Computed properties of Mg2CaBN3 (P63/mmc)

This crystal was built from Mg2ZnBN3 (P63/mmc; itself a constructed crystal) by replacing Zn by Ca.

Our DFT code relaxed the cell in r2SCAN, with our DFT code's soft PAW datasets, plane waves to 500 eV, Gaussian smearing of 0.1 eV. That geometry also served for the hybrid HSE06 (our DFT code). A copy was also relaxed with PBEsol (Quantum ESPRESSO) and the machine-learned potential SevenNet-0.

Computing times, on virtual CPUs of a shared AMD EPYC server
Method | k-points | One run
r2SCAN (our DFT code) | 11×11×2 | 51 s on 1 CPU
r2SCAN (GPAW) | 11×11×2 | not given
PBEsol (Quantum ESPRESSO) | 11×11×2 | not given
rSCAN (VASP) | 11×11×2 | not given
mTASK (VASP) | 11×11×2 | not given
HSE06 (our DFT code) | 6×6×1 | 72 s on 1 CPU
SevenNet-0 | n/a | under 1 s on 1 CPU
One run is the wall time to compute the 14-atom cell from scratch, at fixed geometry with those k-points, plus any analysis of its bands, orbitals and charges, which differs between methods.

The density of states is a broadened average over interpolated bands, and can be 20% or more from the value at the Fermi level itself.

Property | Method and value
Band gap (eV) | r2SCAN gives 0.10, HSE06 gives 0.77, PBEsol gives 0.00
Formation energy (eV/atom) | r2SCAN gives −0.966, PBEsol gives −0.880, SevenNet-0 gives −0.894
Volume per atom (Å³) | r2SCAN gives 14.33, PBEsol gives 14.20, SevenNet-0 gives 14.37
Bulk modulus (GPa) | SevenNet-0 gives 82
Density of states within 0.4 eV of E_F (states/eV per atom) | PBEsol gives 0.20

mTASK in the program VASP disagrees on the band gap, giving 1.52 eV.

At 0 K, SevenNet-0 finds no imaginary vibration in a supercell of 56 atoms.

The crystal is hexagonal, P63/mmc (No. 194), with a = 3.841 Å, c = 15.701 Å. Its sites are B 2a (0, 0, 0); N 2c (1/3, 2/3, 1/4), 4e (0, 0, 0.0857); Mg 4f (1/3, 2/3, 0.1213); Ca 2b (0, 0, 1/4).